Relaxed structures from a DFT study of a vacancy of Si in free-standing monolayer MoSi2N4

They can include metastable forms and reference structures, such as a clean host or a free molecule. Learned potentials proposed many of the starting structures, and made any amorphous part.

A slab (Mo36N144Si71, net moment 2 μB), relaxed in HSE06:
251
Lattice="17.2989 0 0 -8.6494 14.9813 0 0 0 23" pbc="T T F"
N 1.445 0.83 7.955
N 4.323 0.832 7.97
N 7.206 0.832 7.963
N 10.092 0.832 7.963
N 12.975 0.832 7.969
N 15.853 0.83 7.954
N 0 3.334 7.955
N 2.879 3.327 7.971
N 5.763 3.328 7.964
N 8.649 3.329 7.958
N 11.535 3.328 7.964
N 14.419 3.327 7.971
N -1.441 5.825 7.97
N 1.441 5.825 7.97
N 4.322 5.824 7.964
N 7.207 5.826 7.956
N 10.091 5.826 7.956
N 12.976 5.824 7.964
N -2.883 8.322 7.964
N 0 8.322 7.964
N 2.882 8.322 7.963
N 5.766 8.323 7.958
N 8.649 8.324 7.956
N 11.533 8.323 7.958
N -4.326 10.821 7.963
N -1.442 10.82 7.962
N 1.441 10.82 7.962
N 4.325 10.821 7.963
N 7.208 10.822 7.964
N 10.09 10.822 7.964
N -5.767 13.318 7.97
N -2.884 13.317 7.964
N 0 13.317 7.962
N 2.883 13.317 7.964
N 5.766 13.318 7.969
N 8.649 13.321 7.971
Si -0.001 1.664 8.435
Si 2.881 1.662 8.467
Si 5.766 1.664 8.463
Si 8.649 1.665 8.458
Si 11.533 1.664 8.463
Si 14.417 1.662 8.467
Si -1.44 4.161 8.468
Si 1.439 4.161 8.467
Si 4.322 4.16 8.463
Si 7.207 4.162 8.455
Si 10.091 4.162 8.456
Si 12.976 4.16 8.463
Si -2.883 6.658 8.463
Si 0 6.659 8.465
Si 2.883 6.658 8.463
Si 5.766 6.658 8.455
Si 8.649 6.658 8.453
Si 11.532 6.658 8.456
Si -4.325 9.155 8.458
Si -1.442 9.155 8.461
Si 1.441 9.155 8.46
Si 4.325 9.155 8.458
Si 7.208 9.155 8.455
Si 10.09 9.155 8.456
Si -5.767 11.652 8.463
Si -2.883 11.652 8.46
Si 0 11.652 8.46
Si 2.883 11.652 8.461
Si 5.766 11.653 8.463
Si 8.649 11.655 8.463
Si -4.324 14.148 8.465
Si -1.442 14.149 8.46
Si 1.441 14.149 8.461
Si 4.324 14.148 8.465
Si -7.207 14.151 8.467
Si 7.207 14.151 8.467
N 0 1.664 10.161
N 2.883 1.658 10.205
N 5.765 1.663 10.198
N 8.649 1.664 10.191
N 11.533 1.662 10.198
N 14.415 1.658 10.205
N -1.437 4.165 10.206
N 1.436 4.165 10.205
N 4.318 4.158 10.198
N 7.207 4.161 10.189
N 10.092 4.161 10.189
N 12.981 4.158 10.198
N -2.881 6.659 10.198
N 0 6.663 10.2
N 2.881 6.658 10.198
N 5.765 6.658 10.189
N 8.649 6.658 10.186
N 11.533 6.658 10.189
N -4.324 9.156 10.191
N -1.441 9.157 10.194
N 1.441 9.157 10.194
N 4.324 9.155 10.191
N 7.208 9.156 10.189
N 10.091 9.156 10.189
N -5.765 11.654 10.198
N -2.881 11.652 10.194
N 0 11.652 10.194
N 2.881 11.652 10.194
N 5.765 11.654 10.198
N 8.65 11.66 10.198
N -4.321 14.146 10.2
N -1.441 14.147 10.194
N 1.44 14.147 10.194
N 4.32 14.146 10.2
N -7.202 14.151 10.205
N 7.202 14.151 10.205
Mo -0.001 0.018 11.433
Mo 8.649 -0.001 11.423
Mo -1.427 2.487 11.433
Mo 1.425 2.487 11.433
Mo 4.324 2.49 11.428
Mo 7.21 2.497 11.42
Mo 10.089 2.497 11.42
Mo 12.974 2.49 11.429
Mo -2.878 4.997 11.429
Mo -0.001 5.003 11.433
Mo 2.877 4.997 11.429
Mo 5.764 4.992 11.419
Mo 8.649 4.994 11.417
Mo 11.535 4.992 11.42
Mo -4.326 7.492 11.42
Mo -1.442 7.495 11.427
Mo 1.441 7.495 11.426
Mo 4.326 7.492 11.42
Mo 7.208 7.49 11.417
Mo 10.091 7.49 11.417
Mo -5.766 9.985 11.42
Mo -2.882 9.988 11.424
Mo 0 9.989 11.425
Mo 2.882 9.988 11.423
Mo 5.766 9.986 11.42
Mo 8.649 9.99 11.419
Mo -7.202 12.487 11.429
Mo -4.321 12.482 11.426
Mo -1.44 12.483 11.425
Mo 1.44 12.483 11.425
Mo 4.321 12.482 11.426
Mo 7.202 12.488 11.428
Mo -5.759 14.976 11.433
Mo -2.88 14.979 11.426
Mo 2.879 14.979 11.426
Mo 5.758 14.977 11.433
N -0.003 1.663 12.534
N 5.773 1.665 12.649
N 8.649 1.667 12.649
N 11.525 1.666 12.648
N 4.325 4.162 12.649
N 7.209 4.163 12.647
N 10.09 4.163 12.647
N 12.974 4.161 12.649
N -2.887 6.664 12.649
N 2.887 6.664 12.649
N 5.768 6.658 12.647
N 8.649 6.658 12.646
N 11.531 6.658 12.647
N -4.327 9.154 12.65
N 4.326 9.154 12.649
N 7.208 9.153 12.647
N 10.09 9.153 12.647
N -5.764 11.646 12.649
N 5.764 11.645 12.648
N 8.649 11.652 12.649
N 2.881 1.655 12.656
N 14.416 1.657 12.655
N -1.433 4.164 12.657
N 1.432 4.164 12.656
N 0 6.666 12.656
N -1.442 9.158 12.655
N 1.442 9.158 12.655
N -2.881 11.65 12.655
N 0 11.652 12.655
N 2.881 11.65 12.655
N -4.318 14.145 12.656
N -1.439 14.148 12.655
N 1.439 14.148 12.655
N 4.318 14.145 12.656
N -7.201 14.155 12.656
N 7.202 14.153 12.655
Si 2.863 1.661 14.414
Si 5.77 1.667 14.39
Si 8.65 1.665 14.386
Si 11.533 1.666 14.39
Si 14.45 1.655 14.422
Si -1.433 4.145 14.416
Si 1.431 4.147 14.413
Si 4.323 4.16 14.389
Si 7.209 4.163 14.384
Si 10.091 4.163 14.384
Si 12.977 4.158 14.39
Si 0 6.647 14.4
Si -2.887 6.66 14.391
Si 2.887 6.66 14.39
Si 5.768 6.658 14.384
Si 8.65 6.658 14.383
Si 11.531 6.658 14.385
Si -4.326 9.155 14.387
Si -1.441 9.154 14.393
Si 1.441 9.154 14.393
Si 4.326 9.156 14.386
Si 7.209 9.155 14.384
Si 10.09 9.154 14.384
Si -5.768 11.649 14.39
Si -2.885 11.654 14.393
Si 0 11.653 14.393
Si 2.885 11.655 14.393
Si 5.768 11.652 14.39
Si 8.648 11.657 14.39
Si -1.443 14.149 14.393
Si 1.445 14.15 14.393
Si -7.218 14.168 14.416
Si -4.335 14.154 14.4
Si 4.338 14.157 14.402
Si 7.217 14.183 14.422
N 4.344 0.839 14.878
N 7.213 0.834 14.88
N 10.087 0.834 14.88
N 12.957 0.84 14.877
N 2.895 3.336 14.875
N 5.772 3.333 14.877
N 8.65 3.331 14.877
N 11.527 3.333 14.876
N 14.404 3.335 14.877
N -1.457 5.839 14.878
N 1.457 5.839 14.878
N 4.331 5.828 14.877
N 7.21 5.827 14.877
N 10.089 5.827 14.877
N 12.968 5.828 14.877
N -2.887 8.326 14.881
N 0 8.322 14.884
N 2.887 8.326 14.88
N 5.768 8.322 14.877
N 8.649 8.32 14.877
N 11.531 8.322 14.877
N -4.324 10.815 14.88
N -1.442 10.82 14.885
N 1.442 10.82 14.885
N 4.325 10.816 14.88
N 7.209 10.813 14.876
N 10.089 10.813 14.876
N -5.763 13.297 14.878
N -2.884 13.317 14.883
N 0 13.317 14.885
N 2.885 13.318 14.883
N 5.764 13.298 14.877
N 8.649 13.304 14.876
N 1.581 0.752 15.043
N 15.737 0.763 15.029
N 0 3.495 15.046

A slab (Mo36N144Si71, net moment 4 μB), relaxed in HSE06:
251
Lattice="17.2989 0 0 -8.6494 14.9813 0 0 0 23" pbc="T T F"
N 1.444 0.831 7.956
N 4.324 0.832 7.965
N 7.207 0.832 7.963
N 10.091 0.832 7.963
N 12.974 0.832 7.964
N 15.854 0.831 7.955
N 0 3.332 7.956
N 2.881 3.328 7.966
N 5.764 3.328 7.962
N 8.649 3.328 7.959
N 11.534 3.328 7.962
N 14.418 3.328 7.966
N -1.441 5.826 7.965
N 1.441 5.826 7.965
N 4.323 5.825 7.962
N 7.207 5.826 7.957
N 10.091 5.826 7.957
N 12.976 5.825 7.962
N -2.883 8.322 7.963
N 0 8.322 7.965
N 2.882 8.322 7.963
N 5.766 8.323 7.959
N 8.649 8.324 7.957
N 11.533 8.323 7.959
N -4.325 10.82 7.963
N -1.442 10.82 7.964
N 1.441 10.82 7.964
N 4.324 10.82 7.963
N 7.208 10.822 7.961
N 10.091 10.822 7.961
N -5.766 13.317 7.964
N -2.883 13.317 7.964
N 0 13.317 7.964
N 2.883 13.317 7.964
N 5.766 13.317 7.964
N 8.649 13.319 7.966
Si 0 1.664 8.445
Si 2.881 1.663 8.465
Si 5.764 1.664 8.46
Si 8.649 1.664 8.457
Si 11.534 1.664 8.46
Si 14.417 1.663 8.465
Si -1.44 4.161 8.465
Si 1.439 4.161 8.465
Si 4.322 4.16 8.46
Si 7.207 4.161 8.454
Si 10.092 4.161 8.454
Si 12.977 4.16 8.46
Si -2.882 6.657 8.46
Si 0 6.657 8.463
Si 2.881 6.657 8.46
Si 5.765 6.658 8.454
Si 8.649 6.658 8.451
Si 11.534 6.658 8.454
Si -4.324 9.155 8.457
Si -1.441 9.155 8.46
Si 1.441 9.155 8.46
Si 4.324 9.155 8.457
Si 7.208 9.156 8.454
Si 10.091 9.156 8.454
Si -5.767 11.654 8.46
Si -2.884 11.652 8.46
Si 0 11.652 8.46
Si 2.883 11.652 8.46
Si 5.766 11.654 8.46
Si 8.649 11.655 8.46
Si -4.326 14.149 8.463
Si -1.442 14.149 8.46
Si 1.442 14.149 8.46
Si 4.325 14.149 8.463
Si -7.208 14.151 8.465
Si 7.207 14.151 8.465
N 0 1.664 10.171
N 2.882 1.66 10.199
N 5.764 1.664 10.194
N 8.649 1.664 10.192
N 11.534 1.664 10.194
N 14.416 1.659 10.199
N -1.437 4.164 10.199
N 1.437 4.163 10.199
N 4.32 4.159 10.194
N 7.207 4.161 10.189
N 10.092 4.161 10.189
N 12.979 4.159 10.194
N -2.881 6.657 10.195
N 0 6.659 10.198
N 2.881 6.657 10.195
N 5.765 6.658 10.189
N 8.649 6.658 10.187
N 11.533 6.658 10.189
N -4.324 9.155 10.192
N -1.441 9.155 10.196
N 1.441 9.155 10.196
N 4.324 9.155 10.192
N 7.208 9.156 10.189
N 10.091 9.156 10.189
N -5.767 11.654 10.194
N -2.883 11.653 10.195
N 0 11.652 10.196
N 2.883 11.652 10.195
N 5.766 11.654 10.194
N 8.649 11.658 10.194
N -4.324 14.149 10.197
N -1.442 14.149 10.195
N 1.442 14.149 10.195
N 4.324 14.149 10.197
N -7.203 14.152 10.199
N 7.203 14.151 10.198
Mo -0.001 0.011 11.429
Mo 2.882 0 11.43
Mo 5.765 0 11.425
Mo 8.649 0.001 11.422
Mo 11.533 0 11.425
Mo 14.416 0 11.43
Mo -1.432 2.49 11.43
Mo 1.431 2.49 11.43
Mo 4.322 2.495 11.426
Mo 7.207 2.497 11.418
Mo 10.092 2.497 11.418
Mo 12.977 2.495 11.426
Mo -2.881 4.992 11.426
Mo 0 4.993 11.431
Mo 2.88 4.992 11.426
Mo 5.765 4.993 11.417
Mo 8.649 4.994 11.415
Mo 11.533 4.993 11.417
Mo -4.325 7.489 11.418
Mo -1.442 7.49 11.425
Mo 1.441 7.49 11.425
Mo 4.325 7.489 11.418
Mo 7.208 7.49 11.415
Mo 10.09 7.49 11.415
Mo -5.767 9.988 11.418
Mo -2.884 9.987 11.422
Mo 0 9.987 11.424
Mo 2.884 9.987 11.422
Mo 5.767 9.988 11.418
Mo 8.649 9.988 11.417
Mo -7.208 12.488 11.426
Mo -4.325 12.485 11.425
Mo -1.442 12.485 11.424
Mo 1.442 12.485 11.424
Mo 4.325 12.485 11.424
Mo 7.208 12.488 11.426
N -0.001 1.663 12.567
N 5.77 1.667 12.648
N 8.649 1.667 12.645
N 11.528 1.667 12.648
N 4.327 4.163 12.647
N 7.209 4.163 12.643
N 10.09 4.163 12.643
N 12.972 4.162 12.647
N -2.887 6.661 12.649
N 2.887 6.661 12.649
N 5.768 6.658 12.643
N 8.649 6.658 12.641
N 11.53 6.658 12.643
N -4.327 9.154 12.645
N 4.327 9.154 12.645
N 7.209 9.153 12.642
N 10.09 9.153 12.643
N -5.766 11.647 12.648
N 5.766 11.647 12.648
N 8.649 11.65 12.647
N 2.879 1.66 12.658
N 14.419 1.661 12.657
N -1.435 4.159 12.659
N 1.435 4.159 12.659
N 0 6.659 12.654
N -1.442 9.155 12.65
N 1.442 9.155 12.65
N -2.883 11.651 12.65
N 0 11.652 12.651
N 2.883 11.651 12.65
N -4.324 14.149 12.654
N -1.441 14.149 12.65
N 1.441 14.15 12.65
N 4.324 14.149 12.654
N -7.207 14.155 12.658
N 7.206 14.154 12.657
Si 2.859 1.66 14.413
Si 5.767 1.666 14.389
Si 8.65 1.665 14.384
Si 11.533 1.666 14.389
Si 14.444 1.658 14.415
Si -1.429 4.144 14.413
Si 1.429 4.145 14.413
Si 4.321 4.159 14.388
Si 7.208 4.162 14.382
Si 10.091 4.162 14.382
Si 12.978 4.158 14.388
Si 0 6.644 14.399
Si -2.886 6.659 14.389
Si 2.885 6.659 14.389
Si 5.767 6.658 14.382
Si 8.649 6.658 14.379
Si 11.532 6.658 14.382
Si -4.325 9.155 14.384
Si -1.441 9.153 14.39
Si 1.441 9.153 14.39
Si 4.325 9.156 14.384
Si 7.209 9.156 14.381
Si 10.09 9.155 14.381
Si -5.768 11.651 14.389
Si -2.885 11.654 14.39
Si 0 11.652 14.39
Si 2.886 11.655 14.39
Si 5.768 11.652 14.389
Si 8.649 11.658 14.387
Si -1.444 14.15 14.39
Si -7.217 14.172 14.414
Si -4.337 14.156 14.399
Si 1.445 14.15 14.39
Si 4.338 14.157 14.399
Si 7.217 14.178 14.415
N 4.343 0.839 14.879
N 7.213 0.834 14.877
N 10.086 0.834 14.877
N 12.956 0.839 14.879
N 2.895 3.336 14.876
N 5.772 3.333 14.875
N 8.649 3.331 14.873
N 11.527 3.333 14.874
N 14.404 3.335 14.876
N -1.457 5.839 14.88
N 1.456 5.84 14.88
N 4.331 5.829 14.875
N 7.21 5.827 14.872
N 10.089 5.827 14.872
N 12.967 5.828 14.874
N -2.887 8.327 14.878
N 0 8.322 14.88
N 2.887 8.327 14.878
N 5.768 8.322 14.873
N 8.649 8.32 14.872
N 11.531 8.322 14.873
N -4.324 10.815 14.877
N -1.442 10.82 14.88
N 1.442 10.82 14.88
N 4.324 10.815 14.877
N 7.209 10.813 14.874
N 10.09 10.813 14.874
N -5.762 13.297 14.879
N -2.884 13.317 14.88
N 0 13.317 14.88
N 2.884 13.317 14.879
N 5.763 13.298 14.878
N 8.649 13.304 14.875
N 1.577 0.755 15.04
N 15.729 0.759 15.034
N 0 3.492 15.045

A slab (Mo36N144Si71), relaxed in HSE06:
251
Lattice="17.2989 0 0 -8.6494 14.9813 0 0 0 23" pbc="T T F"
N 1.447 0.829 7.947
N 7.208 5.825 7.948
N 10.092 5.825 7.948
N 8.65 8.323 7.948
N 4.325 0.831 7.962
N 7.208 0.832 7.955
N 10.094 0.832 7.956
N 12.977 0.832 7.964
N 15.855 0.829 7.95
N 0.002 3.333 7.95
N 2.881 3.327 7.965
N 5.764 3.328 7.957
N 8.65 3.328 7.95
N 11.536 3.328 7.956
N 14.421 3.326 7.965
N -1.439 5.824 7.964
N 1.443 5.824 7.965
N 4.324 5.824 7.958
N 12.977 5.823 7.956
N -2.881 8.321 7.956
N 0.002 8.321 7.957
N 2.884 8.321 7.957
N 5.767 8.323 7.952
N 11.534 8.323 7.95
N -4.324 10.82 7.955
N -1.44 10.819 7.954
N 1.443 10.819 7.955
N 4.327 10.82 7.958
N 7.21 10.822 7.958
N 10.091 10.822 7.957
N -5.765 13.317 7.962
N -2.882 13.316 7.956
N 0.002 13.316 7.954
N 2.886 13.316 7.957
N 5.769 13.317 7.965
N 8.651 13.32 7.965
Si 0.003 1.663 8.428
Si 8.65 1.664 8.45
Si 7.208 4.161 8.448
Si 10.092 4.161 8.447
Si 5.767 6.657 8.449
Si 8.65 6.658 8.445
Si 11.533 6.658 8.447
Si -4.324 9.155 8.45
Si 7.209 9.155 8.449
Si 10.091 9.155 8.448
Si 2.884 1.661 8.461
Si 5.767 1.663 8.456
Si 11.534 1.664 8.455
Si 14.419 1.661 8.461
Si -1.437 4.16 8.461
Si 1.441 4.16 8.464
Si 4.323 4.159 8.458
Si 12.977 4.16 8.454
Si -2.882 6.657 8.455
Si 0.002 6.659 8.458
Si 2.885 6.657 8.457
Si -1.44 9.155 8.453
Si 1.443 9.155 8.454
Si 4.326 9.154 8.452
Si -5.765 11.652 8.456
Si -2.882 11.652 8.453
Si 0.001 11.651 8.453
Si 2.884 11.651 8.454
Si 5.768 11.652 8.457
Si 8.651 11.655 8.458
Si -4.322 14.148 8.459
Si -1.44 14.148 8.453
Si 1.443 14.148 8.453
Si 4.325 14.148 8.458
Si -7.205 14.15 8.461
Si 7.209 14.15 8.463
N 0.003 1.663 10.156
N 2.886 1.657 10.198
N 5.768 1.661 10.19
N 8.651 1.663 10.183
N 11.535 1.663 10.19
N 14.419 1.658 10.2
N -1.434 4.162 10.2
N 1.439 4.166 10.203
N 4.317 4.159 10.192
N 7.207 4.162 10.181
N 10.092 4.161 10.18
N 12.981 4.157 10.19
N -2.88 6.657 10.19
N 0.002 6.663 10.193
N 2.883 6.658 10.193
N 5.765 6.658 10.182
N 8.649 6.659 10.178
N 11.534 6.658 10.18
N -4.322 9.154 10.183
N -1.439 9.156 10.186
N 1.442 9.157 10.187
N 4.325 9.155 10.185
N 7.208 9.156 10.182
N 10.091 9.156 10.181
N -5.762 11.653 10.19
N -2.879 11.651 10.186
N 0.002 11.651 10.186
N 2.882 11.651 10.187
N 5.766 11.653 10.193
N 8.648 11.66 10.193
N -4.318 14.145 10.193
N -1.438 14.146 10.186
N 1.442 14.147 10.186
N 4.321 14.145 10.193
N 7.203 14.149 10.203
N -7.2 14.151 10.198
Mo 0.007 0.017 11.429
Mo -1.421 2.485 11.427
Mo 1.431 2.482 11.43
Mo 4.327 2.488 11.421
Mo 7.211 2.497 11.411
Mo 10.09 2.497 11.412
Mo 12.975 2.491 11.421
Mo -2.878 4.996 11.42
Mo 0.003 5.005 11.426
Mo 2.879 4.998 11.425
Mo 5.764 4.992 11.413
Mo 8.65 4.994 11.409
Mo 11.535 4.993 11.411
Mo -4.326 7.492 11.412
Mo -1.441 7.495 11.419
Mo 1.443 7.495 11.42
Mo 4.327 7.492 11.415
Mo 7.208 7.49 11.41
Mo 10.091 7.49 11.409
Mo -5.765 9.985 11.411
Mo -2.881 9.987 11.415
Mo 0.001 9.989 11.418
Mo 2.883 9.988 11.417
Mo 5.766 9.985 11.415
Mo 8.65 9.991 11.413
Mo -7.199 12.487 11.421
Mo -4.319 12.482 11.419
Mo -1.439 12.483 11.417
Mo 1.441 12.483 11.418
Mo 4.322 12.481 11.42
Mo 7.202 12.486 11.425
Mo -5.756 14.976 11.429
Mo -2.878 14.977 11.419
Mo 0.001 14.979 11.415
Mo 2.88 14.979 11.419
Mo 5.758 14.973 11.426
N 0.011 1.659 12.523
N 2.891 1.66 12.647
N 5.777 1.666 12.638
N 8.651 1.667 12.641
N 11.526 1.665 12.642
N 14.419 1.652 12.65
N -1.429 4.165 12.649
N 4.326 4.161 12.642
N 7.21 4.163 12.639
N 10.09 4.163 12.639
N 12.973 4.162 12.641
N -2.887 6.664 12.642
N 0 6.666 12.649
N 2.887 6.665 12.645
N 5.769 6.658 12.641
N 8.65 6.658 12.638
N 11.531 6.658 12.639
N -4.326 9.153 12.641
N -1.441 9.157 12.647
N 1.443 9.158 12.649
N 4.327 9.154 12.644
N 7.209 9.153 12.641
N 10.091 9.153 12.639
N -5.762 11.643 12.638
N -2.879 11.649 12.647
N 2.881 11.65 12.649
N 5.763 11.645 12.645
N 0.001 11.651 12.648
N 8.651 11.652 12.643
N -7.199 14.145 12.647
N -4.316 14.144 12.649
N -1.437 14.147 12.647
N 1.44 14.148 12.647
N 4.318 14.145 12.649
N 1.43 4.166 12.653
N 7.199 14.157 12.653
Si 2.817 1.628 14.44
Si 5.762 1.663 14.381
Si 8.645 1.665 14.378
Si 11.519 1.668 14.382
Si 14.404 1.669 14.394
Si -1.451 4.17 14.393
Si 1.455 4.153 14.405
Si 4.321 4.151 14.385
Si 7.206 4.162 14.376
Si 10.086 4.164 14.376
Si 12.967 4.166 14.379
Si -2.892 6.668 14.382
Si 0.002 6.653 14.391
Si 2.891 6.661 14.386
Si 5.768 6.656 14.378
Si 8.648 6.659 14.375
Si 11.528 6.661 14.376
Si -4.328 9.159 14.378
Si -1.442 9.157 14.385
Si 1.442 9.155 14.386
Si 4.327 9.154 14.381
Si 7.211 9.155 14.378
Si 10.09 9.157 14.376
Si 5.768 11.644 14.386
Si -5.767 11.657 14.382
Si -2.887 11.657 14.386
Si -0.002 11.653 14.386
Si 2.884 11.652 14.386
Si 8.657 11.661 14.385
Si 1.44 14.149 14.385
Si 7.222 14.142 14.405
Si -7.209 14.225 14.44
Si -4.344 14.16 14.401
Si -1.448 14.15 14.386
Si 4.33 14.15 14.391
N 4.349 0.841 14.867
N 7.212 0.834 14.87
N 10.083 0.833 14.873
N 12.947 0.837 14.874
N 2.895 3.332 14.872
N 5.773 3.332 14.868
N 8.649 3.331 14.869
N 11.524 3.334 14.87
N 14.4 3.338 14.864
N -1.459 5.847 14.874
N 1.456 5.842 14.874
N 4.332 5.826 14.87
N 7.211 5.827 14.87
N 10.088 5.828 14.869
N 12.966 5.831 14.87
N -2.888 8.33 14.873
N 0 8.324 14.877
N 2.887 8.327 14.876
N 5.769 8.321 14.871
N 8.65 8.32 14.87
N 11.531 8.323 14.869
N -4.324 10.815 14.87
N -1.442 10.821 14.877
N 1.441 10.82 14.879
N 4.323 10.815 14.876
N 7.212 10.814 14.87
N 10.092 10.812 14.868
N -5.762 13.292 14.867
N -2.884 13.317 14.876
N -0.001 13.317 14.877
N 2.882 13.317 14.877
N 5.76 13.296 14.874
N 8.653 13.305 14.872
N 1.523 0.785 14.98
N 15.678 0.736 15.053
N -0.006 3.533 15.052
